Relaxed crystal structures

Nb2W3Mo2 (I4/mmm), relaxed in r2SCAN:
{"group": "I4/mmm", "cell": {"a": 3.193, "c": 22.456}, "sites": [["W", "2a", 0, 0, 0], ["W", "4e", 0, 0, 0.4301], ["Nb", "4e", 0, 0, 0.1427], ["Mo", "4e", 0, 0, 0.2841]]}
